Relaxed point defects in TeCd4Be3Si3O12 (P-43n)

Each is one defect in a periodic cell, named by the atoms that it adds and removes. Nearby atoms may have rearranged, and its site needn't be the most stable one. Unless it was free, the lattice is the bulk crystal's, which may come from another functional.

One O vacancy (Be12Cd16O47Si12Te4, charge +2), loosely relaxed in r2SCAN:
91
Lattice="8.5903 8.5903 0 8.5903 0 -8.5903 0 8.5903 -8.5903" pbc="T T T"
Cd 10.176 10.204 -16.148
Cd 15.545 15.568 -15.502
O 7.423 7.401 -13.383
Be 8.591 6.406 -12.86
Si 6.456 8.606 -12.867
Te 12.914 12.929 -12.948
Be 8.232 11.02 -12.755
Si 11.055 8.211 -12.711
O 7.331 9.873 -12.297
O 9.898 7.271 -12.227
O 11.646 9.223 -11.67
O 9.119 11.663 -11.677
O 8.042 5.54 -11.628
O 5.566 8.06 -11.628
Cd 5.875 5.886 -11.297
Cd 11.328 11.455 -11.288
Be 4.303 8.6 -10.752
Si 8.585 4.286 -10.744
Be 12.931 8.618 -10.684
Si 8.592 12.906 -10.726
Cd 15.606 10.208 -10.214
Cd 10.226 15.579 -10.225
Cd 7.001 10.158 -10.082
O 9.848 4.812 -9.857
Cd 10.113 6.977 -9.933
O 3.778 7.35 -9.852
O 12.323 7.369 -9.856
O 4.834 9.868 -9.869
O 9.885 13.398 -9.883
O 7.34 3.758 -9.838
O 13.439 9.859 -9.847
O 7.351 12.345 -9.841
O 5.597 5.591 -9.125
O 11.596 11.586 -9.131
Be 6.448 4.305 -8.6
Be 10.742 4.314 -8.602
Si 4.314 6.45 -8.61
Si 12.882 6.463 -8.606
Si 4.313 10.745 -8.606
Si 12.883 10.74 -8.597
Be 6.444 12.902 -8.591
Be 10.743 12.873 -8.61
Te 8.558 8.629 -8.462
O 5.525 3.075 -8.087
O 3.065 5.529 -8.118
O 11.604 5.585 -8.085
O 5.551 11.64 -8.06
O 3.746 9.84 -7.364
O 9.856 3.753 -7.338
O 7.328 4.792 -7.313
O 4.8 7.316 -7.318
O 13.414 7.345 -7.346
O 12.38 9.87 -7.316
O 9.872 12.393 -7.315
O 7.338 13.434 -7.334
Cd 6.968 6.95 -6.979
Cd 10.217 10.22 -6.963
Be 4.302 8.603 -6.492
Si 8.597 4.27 -6.445
Be 12.896 8.597 -6.438
Si 8.589 12.899 -6.437
Cd 5.815 2.704 -5.955
Cd 2.709 5.714 -5.989
Cd 11.27 5.922 -5.897
Cd 5.91 11.282 -5.888
O 5.59 0.533 -5.552
O 8.075 2.963 -5.589
O 2.96 8.06 -5.602
O 11.639 8.074 -5.554
O 5.514 9.118 -5.563
O 8.066 11.635 -5.558
O 9.115 5.508 -5.531
O 0.543 5.564 -5.537
O 7.309 7.319 -4.821
O 9.85 9.854 -4.818
Te 4.313 4.304 -4.288
Be 8.584 6.444 -4.298
Si 6.42 8.587 -4.315
Si 10.74 8.594 -4.299
Be 8.583 10.731 -4.301
O 9.851 7.325 -3.788
O 7.305 9.845 -3.786
O 5.482 8.052 -3.084
O 3.034 0.53 -3.035
O 0.521 3.02 -3.031
O 8.053 5.56 -3.027
Cd 2.693 2.698 -2.74
Cd 5.902 5.905 -2.702
O 3.005 3.004 -0.528
O 5.536 5.558 -0.55
Te 8.483 8.448 -0.079

One O vacancy (Be12Cd16O47Si12Te4, charge +1, atomic moments summing to 0.5 μB), loosely relaxed in r2SCAN:
91
Lattice="8.5903 8.5903 0 8.5903 0 -8.5903 0 8.5903 -8.5903" pbc="T T T"
Te 8.622 8.63 -17.12
Cd 15.572 15.595 -15.611
Cd 10.211 10.158 -15.384
O 7.33 7.357 -13.432
Be 8.571 6.453 -12.907
Si 10.838 8.511 -12.92
Si 6.428 8.597 -12.885
Te 12.896 12.911 -12.931
Be 8.253 10.985 -12.745
O 9.815 7.401 -12.372
O 7.327 9.849 -12.307
O 11.629 9.201 -11.7
O 9.114 11.665 -11.66
O 8.079 5.576 -11.628
O 5.553 8.057 -11.628
Cd 5.895 5.883 -11.309
Cd 11.331 11.385 -11.3
Si 8.592 4.295 -10.754
Be 12.897 8.601 -10.751
Be 4.285 8.578 -10.742
Si 8.585 12.911 -10.713
Cd 10.153 6.973 -10.174
Cd 15.607 10.175 -10.175
Cd 10.178 15.624 -10.171
Cd 6.967 10.146 -10.073
O 7.328 3.758 -9.88
O 3.761 7.312 -9.865
O 12.331 7.342 -9.881
O 13.414 9.846 -9.871
O 9.862 13.426 -9.856
O 9.834 4.817 -9.836
O 4.808 9.828 -9.835
O 7.342 12.334 -9.84
O 5.583 5.557 -9.144
O 11.607 11.612 -9.143
Be 6.452 4.289 -8.623
Be 10.739 4.279 -8.589
Si 4.318 6.435 -8.613
Si 12.868 6.454 -8.61
Te 8.622 8.574 -8.558
Si 4.278 10.735 -8.588
Si 12.875 10.733 -8.617
Be 6.428 12.886 -8.592
Be 10.746 12.887 -8.598
O 5.544 3.041 -8.107
O 3.076 5.529 -8.069
O 11.607 5.569 -8.072
O 5.551 11.615 -8.065
O 4.87 7.337 -7.373
O 13.409 7.357 -7.363
O 9.871 3.718 -7.306
O 7.341 4.78 -7.331
O 3.756 9.845 -7.321
O 12.359 9.868 -7.336
O 9.857 12.373 -7.328
O 7.327 13.425 -7.339
Cd 7.021 6.962 -6.997
Cd 10.188 10.202 -6.982
Be 4.351 8.578 -6.489
Be 12.88 8.598 -6.451
Si 8.604 4.267 -6.447
Si 8.584 12.894 -6.447
Cd 5.814 2.711 -5.966
Cd 2.711 5.769 -5.92
Cd 11.278 5.905 -5.903
Cd 5.898 11.291 -5.895
O 8.073 2.969 -5.57
O 0.531 5.564 -5.556
O 3.093 7.977 -5.587
O 11.626 8.062 -5.559
O 5.574 9.121 -5.574
O 8.06 11.63 -5.563
O 5.55 0.557 -5.548
O 9.113 5.507 -5.529
O 7.338 7.326 -4.832
O 9.844 9.841 -4.83
Te 4.307 4.265 -4.284
Be 8.588 6.439 -4.287
Si 6.453 8.591 -4.308
Si 10.734 8.585 -4.298
Be 8.592 10.738 -4.301
O 9.851 7.32 -3.764
O 7.336 9.844 -3.757
O 0.545 3.051 -3.06
O 5.532 8.06 -3.068
O 3.032 0.524 -3.039
O 8.041 5.562 -3.019
Cd 2.699 2.685 -2.699
Cd 5.874 5.904 -2.705
O 3.038 3.041 -0.539
O 5.534 5.554 -0.544

One Te vacancy (Be12Cd16O48Si12Te3, charge +2), loosely relaxed in r2SCAN:
91
Lattice="8.5903 8.5903 0 8.5903 0 -8.5903 0 8.5903 -8.5903" pbc="T T T"
Cd 10.526 10.522 -15.25
Cd 15.251 15.245 -15.251
O 7.387 7.384 -13.391
O 9.801 9.794 -13.389
Be 8.626 6.435 -12.877
Si 6.441 8.622 -12.879
Si 10.745 8.555 -12.878
Be 8.56 10.742 -12.876
Te 12.896 12.879 -12.885
O 9.886 7.29 -12.342
O 7.301 9.887 -12.342
O 8.056 5.534 -11.648
O 5.541 8.051 -11.648
O 11.646 9.126 -11.648
O 9.13 11.642 -11.647
Cd 5.912 5.906 -11.277
Cd 11.275 11.27 -11.277
Si 8.626 4.304 -10.747
Be 4.311 8.62 -10.749
Be 12.876 8.556 -10.749
Si 8.561 12.873 -10.747
Cd 15.248 10.525 -10.534
Cd 10.528 15.244 -10.531
Cd 10.171 7.012 -10.17
Cd 7.015 10.166 -10.171
O 9.89 4.842 -9.886
O 12.341 7.298 -9.892
O 4.845 9.88 -9.893
O 7.296 12.336 -9.886
O 7.386 3.793 -9.803
O 3.797 7.38 -9.802
O 13.389 9.797 -9.802
O 9.8 13.384 -9.803
O 5.541 5.537 -9.132
O 11.646 11.64 -9.132
Be 6.439 4.307 -8.562
Be 10.746 4.307 -8.628
Si 4.309 6.437 -8.562
Si 12.878 6.437 -8.628
Te 8.594 8.589 -8.592
Si 4.309 10.74 -8.628
Si 12.877 10.74 -8.563
Be 6.44 12.87 -8.628
Be 10.747 12.87 -8.562
O 5.572 3.019 -8.075
O 11.645 5.538 -8.06
O 3.024 5.567 -8.075
O 5.541 11.639 -8.059
O 9.8 3.793 -7.387
O 13.39 7.38 -7.388
O 3.796 9.796 -7.389
O 7.387 13.384 -7.388
O 7.297 4.843 -7.305
O 4.847 7.299 -7.299
O 12.338 9.878 -7.3
O 9.889 12.333 -7.305
Cd 7.019 7.014 -7.023
Cd 10.166 10.161 -7.024
Si 8.56 4.305 -6.444
Be 4.312 8.556 -6.442
Be 12.875 8.621 -6.442
Si 8.626 12.872 -6.444
Cd 5.881 2.71 -5.883
Cd 2.714 5.878 -5.884
Cd 11.272 5.909 -5.916
Cd 5.912 11.271 -5.913
O 5.572 0.518 -5.575
O 8.074 3.018 -5.576
O 0.521 5.57 -5.577
O 3.023 8.07 -5.575
O 9.128 5.536 -5.543
O 11.644 8.052 -5.543
O 5.541 9.126 -5.543
O 8.057 11.642 -5.543
O 7.302 7.292 -4.852
O 9.884 9.885 -4.853
Te 4.307 4.298 -4.309
Be 8.56 6.436 -4.314
Si 6.442 8.555 -4.313
Si 10.744 8.622 -4.313
Be 8.626 10.742 -4.315
O 9.799 7.383 -3.801
O 7.386 9.794 -3.802
O 3.023 0.517 -3.027
O 0.522 3.018 -3.025
O 8.073 5.569 -3.025
O 5.573 8.069 -3.026
Cd 2.713 2.707 -2.714
Cd 5.881 5.877 -2.716
O 3.024 3.021 -0.524
O 5.572 5.567 -0.525

One Te vacancy (Be12Cd16O48Si12Te3, charge -2), loosely relaxed in r2SCAN:
91
Lattice="8.5903 8.5903 0 8.5903 0 -8.5903 0 8.5903 -8.5903" pbc="T T T"
Cd 10.176 9.537 -16.083
Cd 15.601 16.232 -16.095
O 7.358 7.359 -13.592
O 9.829 9.82 -13.59
Si 6.477 8.574 -12.972
Si 10.709 8.603 -12.971
Be 8.549 6.449 -12.941
Be 8.636 10.728 -12.94
Te 12.889 12.885 -12.905
O 9.812 7.355 -12.399
O 7.375 9.821 -12.398
O 5.592 8.05 -11.704
O 11.594 9.126 -11.703
O 8.014 5.552 -11.592
O 9.173 11.626 -11.591
Cd 5.837 5.892 -11.301
Cd 11.349 11.283 -11.3
Be 4.363 8.596 -10.758
Be 12.822 8.58 -10.758
Si 8.541 4.239 -10.734
Si 8.644 12.94 -10.734
Cd 10.111 6.933 -10.241
Cd 7.075 10.243 -10.24
O 3.908 7.331 -9.851
O 12.271 7.3 -9.881
O 13.276 9.846 -9.853
O 4.915 9.876 -9.881
O 7.344 3.587 -9.846
O 9.798 4.777 -9.824
O 7.387 12.4 -9.825
O 9.84 13.591 -9.842
Cd 15.603 9.703 -9.597
Cd 10.171 16.058 -9.576
O 5.608 5.494 -9.128
O 11.579 11.683 -9.127
Be 6.477 4.207 -8.625
Be 10.71 4.202 -8.568
Si 4.385 6.429 -8.59
Si 12.821 6.431 -8.606
Te 8.591 8.593 -8.583
Si 4.366 10.746 -8.606
Si 12.802 10.748 -8.59
Be 6.477 12.975 -8.568
Be 10.709 12.969 -8.623
O 5.504 3.009 -8.06
O 11.593 5.498 -8.068
O 3.093 5.577 -8.059
O 5.594 11.68 -8.068
O 7.377 4.764 -7.365
O 9.812 12.413 -7.361
O 9.844 3.592 -7.349
O 4.927 7.295 -7.311
O 13.297 7.345 -7.349
O 3.891 9.833 -7.349
O 12.26 9.882 -7.312
O 7.344 13.583 -7.349
Cd 7.093 6.929 -6.937
Cd 10.094 10.245 -6.937
Si 8.645 4.23 -6.464
Si 8.542 12.945 -6.463
Be 4.373 8.576 -6.437
Be 12.815 8.602 -6.438
Cd 5.9 2.723 -5.903
Cd 2.695 5.866 -5.902
Cd 11.326 5.897 -5.899
Cd 5.859 11.283 -5.899
O 5.532 0.56 -5.592
O 9.154 5.555 -5.612
O 3.066 8.028 -5.589
O 8.031 11.622 -5.611
O 8.026 3.086 -5.489
O 0.57 5.499 -5.487
O 11.599 8.052 -5.497
O 5.588 9.127 -5.496
O 7.372 7.364 -4.785
O 9.813 9.814 -4.784
Te 4.298 4.296 -4.304
Be 8.637 6.451 -4.252
Be 8.549 10.727 -4.252
Si 6.475 8.617 -4.218
Si 10.712 8.561 -4.219
O 9.844 7.328 -3.632
O 7.343 9.849 -3.629
O 0.57 3.094 -3.115
O 8.025 5.494 -3.115
O 3.071 0.549 -3.017
O 5.526 8.038 -3.016
Cd 2.694 2.705 -2.711
Cd 5.902 5.882 -2.71
O 3.085 3.011 -0.56
O 5.512 5.577 -0.559

One Te vacancy (Be12Cd16O48Si12Te3, charge +1, atomic moments summing to 0.3 μB), relaxed in r2SCAN:
91
Lattice="8.5903 8.5903 0 8.5903 0 -8.5903 0 8.5903 -8.5903" pbc="T T T"
Cd 10.212 10.207 -15.563
Cd 15.564 15.556 -15.561
O 7.363 7.359 -13.438
O 9.824 9.818 -13.438
Be 8.604 6.44 -12.887
Si 6.446 8.599 -12.891
Si 10.739 8.577 -12.891
Be 8.582 10.737 -12.888
Te 12.891 12.889 -12.882
O 9.862 7.318 -12.35
O 7.324 9.859 -12.351
O 8.054 5.542 -11.636
O 5.551 8.049 -11.643
O 11.634 9.127 -11.642
O 9.132 11.636 -11.636
Cd 5.891 5.887 -11.299
Cd 11.291 11.288 -11.296
Si 8.611 4.299 -10.741
Be 4.304 8.604 -10.745
Be 12.881 8.571 -10.745
Si 8.577 12.88 -10.741
Cd 15.495 10.277 -10.282
Cd 10.266 15.507 -10.264
Cd 10.178 7.008 -10.179
Cd 7.005 10.174 -10.183
O 9.871 4.837 -9.865
O 12.348 7.315 -9.866
O 4.837 9.861 -9.867
O 7.318 12.342 -9.864
O 7.372 3.756 -9.817
O 3.759 7.363 -9.819
O 13.425 9.812 -9.817
O 9.816 13.424 -9.818
O 5.549 5.548 -9.134
O 11.638 11.629 -9.133
Be 6.444 4.301 -8.577
Be 10.745 4.296 -8.604
Si 4.303 6.441 -8.579
Si 12.89 6.441 -8.604
Te 8.595 8.587 -8.592
Si 4.296 10.736 -8.605
Si 12.883 10.736 -8.577
Be 6.442 12.881 -8.604
Be 10.743 12.877 -8.578
O 5.564 3.027 -8.066
O 11.646 5.544 -8.05
O 3.033 5.559 -8.065
O 5.542 11.632 -8.052
O 9.822 3.743 -7.366
O 13.44 7.361 -7.367
O 3.747 9.816 -7.368
O 7.365 13.432 -7.366
O 7.323 4.835 -7.321
O 4.841 7.318 -7.32
O 12.345 9.858 -7.319
O 9.865 12.342 -7.321
Cd 7.013 7.005 -7.016
Cd 10.173 10.171 -7.015
Si 8.584 4.292 -6.447
Be 4.3 8.578 -6.445
Be 12.886 8.599 -6.444
Si 8.604 12.884 -6.447
Cd 5.884 2.709 -5.883
Cd 2.713 5.878 -5.883
Cd 11.301 5.881 -5.889
Cd 5.889 11.294 -5.893
O 5.565 0.531 -5.567
O 8.061 3.025 -5.566
O 9.137 5.538 -5.552
O 0.535 5.561 -5.565
O 3.033 8.055 -5.565
O 8.051 11.638 -5.552
O 11.637 8.044 -5.545
O 5.551 9.131 -5.548
O 7.32 7.311 -4.845
O 9.869 9.865 -4.844
Te 4.295 4.292 -4.308
Be 8.579 6.436 -4.306
Si 6.446 8.572 -4.305
Si 10.742 8.603 -4.303
Be 8.611 10.741 -4.307
O 9.816 7.366 -3.758
O 7.373 9.809 -3.762
O 3.03 0.527 -3.031
O 0.533 3.027 -3.032
O 8.063 5.561 -3.031
O 5.566 8.061 -3.032
Cd 2.716 2.71 -2.716
Cd 5.882 5.878 -2.714
O 3.029 3.027 -0.538
O 5.568 5.561 -0.536

One Te vacancy (Be12Cd16O48Si12Te3, charge -1, atomic moments summing to 0.5 μB), loosely relaxed in r2SCAN:
91
Lattice="8.5903 8.5903 0 8.5903 0 -8.5903 0 8.5903 -8.5903" pbc="T T T"
Cd 10.086 9.815 -15.933
Cd 15.694 15.947 -15.934
O 7.348 7.341 -13.559
O 9.837 9.834 -13.558
Be 8.566 6.445 -12.925
Si 6.467 8.571 -12.948
Si 10.719 8.605 -12.948
Be 8.62 10.732 -12.925
Te 12.89 12.889 -12.893
O 9.816 7.361 -12.384
O 7.37 9.815 -12.384
O 5.581 8.042 -11.679
O 11.604 9.132 -11.678
O 8.032 5.549 -11.607
O 9.153 11.628 -11.606
Cd 5.859 5.883 -11.3
Cd 11.325 11.291 -11.297
Be 4.337 8.595 -10.751
Be 12.85 8.583 -10.75
Si 8.561 4.254 -10.736
Si 8.625 12.923 -10.735
Cd 10.137 6.958 -10.225
Cd 7.051 10.217 -10.223
O 7.34 3.628 -9.853
O 12.299 7.311 -9.867
O 4.888 9.866 -9.868
O 9.844 13.551 -9.85
O 9.811 4.796 -9.824
O 3.817 7.346 -9.842
O 13.368 9.832 -9.842
Cd 15.676 9.848 -9.833
O 7.374 12.381 -9.825
Cd 10.099 15.919 -9.827
O 5.578 5.523 -9.13
O 11.608 11.654 -9.128
Be 6.464 4.24 -8.616
Be 10.723 4.235 -8.576
Si 4.337 6.441 -8.592
Si 12.855 6.44 -8.599
Te 8.592 8.593 -8.575
Si 4.332 10.737 -8.6
Si 12.849 10.736 -8.591
Be 6.463 12.942 -8.576
Be 10.722 12.937 -8.615
O 5.529 3.023 -8.054
O 11.617 5.519 -8.056
O 3.068 5.563 -8.053
O 5.57 11.658 -8.055
O 7.377 4.794 -7.366
O 13.385 7.348 -7.354
O 3.803 9.829 -7.355
O 9.812 12.383 -7.363
O 9.844 3.614 -7.344
O 4.889 7.312 -7.322
O 12.297 9.864 -7.322
O 7.343 13.562 -7.344
Cd 7.056 6.96 -6.967
Cd 10.131 10.216 -6.967
Si 8.627 4.248 -6.458
Si 8.56 12.929 -6.458
Be 4.336 8.583 -6.443
Be 12.851 8.594 -6.443
Cd 5.884 2.716 -5.891
Cd 2.713 5.871 -5.89
Cd 11.325 5.884 -5.887
Cd 5.86 11.295 -5.886
O 5.538 0.552 -5.576
O 9.154 5.545 -5.588
O 3.059 8.035 -5.574
O 8.032 11.633 -5.588
O 8.027 3.069 -5.512
O 0.57 5.518 -5.512
O 11.607 8.044 -5.515
O 5.58 9.133 -5.516
O 7.375 7.367 -4.807
O 9.812 9.81 -4.808
Te 4.297 4.296 -4.306
Be 8.623 6.445 -4.265
Be 8.564 10.733 -4.266
Si 6.466 8.609 -4.244
Si 10.72 8.568 -4.243
O 9.846 7.333 -3.635
O 7.34 9.846 -3.638
O 0.57 3.073 -3.09
O 8.026 5.515 -3.089
O 3.062 0.554 -3.03
O 5.535 8.035 -3.03
Cd 2.712 2.714 -2.717
Cd 5.884 5.875 -2.717
O 3.066 3.023 -0.557
O 5.532 5.566 -0.555

One Te vacancy (Be12Cd16O48Si12Te3, charge -3, atomic moments summing to 0.5 μB), loosely relaxed in r2SCAN:
91
Lattice="8.5903 8.5903 0 8.5903 0 -8.5903 0 8.5903 -8.5903" pbc="T T T"
Cd 15.811 15.935 -16.056
Cd 9.968 9.842 -16.027
O 7.347 7.342 -13.557
O 9.842 9.836 -13.556
Si 6.467 8.564 -12.952
Si 10.722 8.613 -12.95
Be 8.56 6.454 -12.942
Be 8.624 10.724 -12.939
Te 12.883 12.893 -12.944
O 9.816 7.366 -12.39
O 7.373 9.808 -12.386
O 5.583 8.039 -11.675
O 11.596 9.138 -11.668
O 8.04 5.562 -11.63
O 9.148 11.621 -11.632
Cd 5.863 5.872 -11.331
Cd 11.323 11.306 -11.328
Be 4.29 8.563 -10.754
Be 12.889 8.611 -10.755
Si 8.56 4.269 -10.746
Si 8.628 12.912 -10.743
Cd 10.168 6.977 -10.235
Cd 7.013 10.203 -10.235
O 9.833 4.818 -9.858
O 12.325 7.326 -9.866
O 13.387 9.842 -9.854
O 4.855 9.852 -9.87
O 7.351 12.361 -9.862
O 7.347 3.708 -9.841
O 3.792 7.341 -9.842
O 9.834 13.468 -9.827
O 5.603 5.564 -9.159
O 11.582 11.614 -9.156
Cd 15.803 9.867 -9.039
Cd 9.967 15.887 -8.917
Be 6.461 4.281 -8.641
Be 10.729 4.265 -8.591
Si 4.337 6.444 -8.626
Si 12.869 6.446 -8.595
Te 8.597 8.586 -8.602
Si 4.316 10.732 -8.597
Si 12.851 10.734 -8.629
Be 6.458 12.912 -8.592
Be 10.724 12.893 -8.634
O 5.484 3.084 -8.077
O 3.117 5.499 -8.067
O 11.609 5.549 -8.057
O 5.578 11.629 -8.065
O 9.842 3.677 -7.366
O 7.34 4.795 -7.358
O 13.41 7.339 -7.357
O 3.785 9.841 -7.352
O 7.344 13.492 -7.364
O 4.857 7.306 -7.335
O 12.334 9.87 -7.34
O 9.847 12.376 -7.348
Cd 7.022 6.965 -6.97
Cd 10.169 10.206 -6.973
Si 8.611 4.251 -6.479
Be 4.306 8.589 -6.46
Be 12.89 8.59 -6.465
Si 8.571 12.919 -6.473
Cd 5.882 2.712 -5.923
Cd 2.709 5.878 -5.912
Cd 11.275 5.93 -5.874
Cd 5.902 11.256 -5.884
O 5.53 0.567 -5.554
O 9.121 5.54 -5.612
O 11.635 8.078 -5.568
O 5.563 9.107 -5.562
O 8.057 11.631 -5.605
O 8.029 3.059 -5.536
O 0.565 5.516 -5.526
O 3.079 8.022 -5.544
O 7.309 7.309 -4.819
O 9.876 9.868 -4.822
Te 4.291 4.302 -4.299
Be 8.618 6.45 -4.29
Si 6.463 8.613 -4.276
Si 10.727 8.566 -4.283
Be 8.569 10.725 -4.286
O 9.841 7.323 -3.828
O 7.358 9.843 -3.796
O 3.079 0.542 -3.076
O 0.561 3.092 -3.105
O 8.041 5.5 -3.101
O 5.512 8.044 -3.076
Cd 2.681 2.673 -2.719
Cd 5.919 5.915 -2.718
O 3.084 3.056 -0.567
O 5.511 5.532 -0.567

One Cd vacancy (Be12Cd15O48Si12Te4, charge -2), relaxed in r2SCAN:
91
Lattice="8.5903 8.5903 0 8.5903 0 -8.5903 0 8.5903 -8.5903" pbc="T T T"
Te 8.869 8.869 -16.901
Cd 15.714 15.7 -15.71
O 7.327 7.338 -13.448
O 9.849 9.864 -13.293
Be 8.58 6.44 -12.895
Si 6.43 8.581 -12.893
Si 10.73 8.604 -12.904
Be 8.609 10.729 -12.912
Te 12.866 12.877 -12.899
O 9.859 7.305 -12.371
O 7.299 9.853 -12.357
O 8.03 5.547 -11.633
O 5.547 8.029 -11.633
O 11.662 9.073 -11.625
O 9.095 11.668 -11.615
Cd 11.242 11.229 -11.388
Cd 5.859 5.859 -11.32
Si 8.58 4.286 -10.75
Be 4.284 8.579 -10.741
Be 12.912 8.587 -10.736
Si 8.592 12.923 -10.723
Cd 10.217 6.983 -10.209
Cd 6.968 10.219 -10.195
Cd 15.7 10.059 -10.056
Cd 10.059 15.714 -10.071
O 7.336 3.732 -9.854
O 9.851 4.822 -9.879
O 13.462 9.847 -9.853
O 4.809 9.857 -9.875
O 3.731 7.325 -9.845
O 12.369 7.352 -9.832
O 7.348 12.369 -9.83
O 9.839 13.479 -9.836
O 5.545 5.547 -9.15
O 11.6 11.599 -9.174
Be 6.44 4.285 -8.601
Be 10.728 4.269 -8.57
Si 4.285 6.432 -8.6
Si 12.923 6.459 -8.589
Te 8.561 8.561 -8.623
Si 4.278 10.731 -8.578
Si 12.869 10.73 -8.62
Be 6.445 12.913 -8.594
Be 10.728 12.878 -8.613
O 5.509 3.051 -8.059
O 3.052 5.512 -8.051
O 11.667 5.566 -8.088
O 5.559 11.661 -8.111
O 12.327 9.822 -7.37
O 9.811 12.327 -7.358
O 9.865 3.892 -7.327
O 7.306 4.812 -7.324
O 4.825 7.302 -7.33
O 13.479 7.344 -7.34
O 3.891 9.854 -7.314
O 7.328 13.464 -7.336
Cd 6.985 6.973 -6.963
Cd 10.158 10.158 -7.022
Be 4.268 8.609 -6.452
Be 12.877 8.566 -6.452
Si 8.56 12.869 -6.451
Si 8.602 4.28 -6.449
Cd 5.792 11.239 -5.957
Cd 5.922 2.691 -5.909
Cd 11.225 5.792 -5.94
Cd 2.679 5.922 -5.898
O 11.595 8.007 -5.583
O 8.005 11.598 -5.584
O 5.509 0.538 -5.535
O 8.031 3.066 -5.526
O 0.529 5.508 -5.538
O 9.071 5.56 -5.519
O 3.064 8.032 -5.527
O 5.565 9.093 -5.512
O 9.82 9.81 -4.855
O 7.353 7.35 -4.812
Te 4.257 4.263 -4.33
Be 8.587 6.446 -4.268
Si 6.458 8.592 -4.257
Si 10.729 8.561 -4.311
Be 8.565 10.728 -4.303
O 9.846 7.328 -3.717
O 7.342 9.841 -3.702
O 3.053 0.532 -3.084
O 0.539 3.054 -3.081
O 8.029 5.588 -3.003
O 5.587 8.028 -3.002
Cd 2.692 2.681 -2.67
Cd 5.85 5.849 -2.741
O 3.064 3.065 -0.558
O 5.587 5.587 -0.563

One Cd vacancy (Be12Cd15O48Si12Te4, charge -1, atomic moments summing to 0.6 μB), loosely relaxed in r2SCAN:
91
Lattice="8.5903 8.5903 0 8.5903 0 -8.5903 0 8.5903 -8.5903" pbc="T T T"
Te 8.688 8.711 -17.078
Cd 15.609 15.598 -15.553
O 7.346 7.357 -13.407
O 9.826 9.844 -13.323
Be 8.602 6.444 -12.878
Si 6.434 8.604 -12.876
Si 10.729 8.602 -12.911
Be 8.605 10.731 -12.915
Te 12.885 12.887 -12.888
O 9.877 7.299 -12.365
O 7.293 9.875 -12.343
O 8.043 5.552 -11.632
O 5.547 8.042 -11.629
O 11.663 9.09 -11.641
O 9.108 11.672 -11.625
Cd 11.255 11.243 -11.385
Cd 5.873 5.872 -11.307
Si 8.603 4.304 -10.745
Be 4.301 8.602 -10.737
Be 12.902 8.58 -10.746
Si 8.582 12.914 -10.727
Cd 10.205 7.004 -10.2
Cd 6.98 10.207 -10.175
Cd 15.604 10.21 -10.152
Cd 10.215 15.61 -10.17
O 9.873 4.837 -9.884
O 4.816 9.876 -9.883
O 7.355 3.77 -9.835
O 3.773 7.345 -9.826
O 12.361 7.345 -9.842
O 13.447 9.837 -9.844
O 7.337 12.362 -9.837
O 9.829 13.462 -9.824
O 11.61 11.609 -9.168
O 5.55 5.545 -9.138
Be 6.444 4.301 -8.58
Be 10.73 4.266 -8.575
Si 4.304 6.434 -8.577
Si 12.913 6.454 -8.599
Te 8.565 8.559 -8.616
Si 4.269 10.73 -8.581
Si 12.868 10.734 -8.609
Be 6.436 12.903 -8.602
Be 10.735 12.876 -8.599
O 5.532 3.037 -8.071
O 3.044 5.533 -8.059
O 11.671 5.555 -8.074
O 5.541 11.662 -8.094
O 9.844 3.86 -7.35
O 13.462 7.355 -7.351
O 12.331 9.838 -7.353
O 7.299 4.819 -7.306
O 4.838 7.296 -7.308
O 3.86 9.83 -7.336
O 9.829 12.331 -7.341
O 7.339 13.446 -7.346
Cd 7.006 6.984 -6.975
Cd 10.156 10.156 -7.023
Si 8.599 4.271 -6.451
Be 4.267 8.605 -6.45
Be 12.874 8.581 -6.446
Si 8.573 12.868 -6.446
Cd 5.908 2.705 -5.897
Cd 11.239 5.798 -5.928
Cd 2.69 5.91 -5.884
Cd 5.796 11.251 -5.94
O 0.518 5.53 -5.55
O 11.605 8.016 -5.574
O 8.013 11.608 -5.573
O 5.53 0.53 -5.544
O 8.026 3.056 -5.532
O 9.086 5.544 -5.52
O 3.057 8.03 -5.537
O 5.556 9.105 -5.51
O 7.348 7.342 -4.819
O 9.833 9.826 -4.848
Te 4.257 4.263 -4.335
Be 8.579 6.437 -4.278
Si 6.453 8.584 -4.266
Si 10.733 8.573 -4.312
Be 8.578 10.734 -4.303
O 9.838 7.336 -3.735
O 7.351 9.832 -3.715
O 3.04 0.522 -3.062
O 0.53 3.045 -3.058
O 8.032 5.592 -2.998
O 5.592 8.032 -2.998
Cd 5.84 5.84 -2.75
Cd 2.706 2.694 -2.683
O 3.052 3.057 -0.564
O 5.593 5.594 -0.558
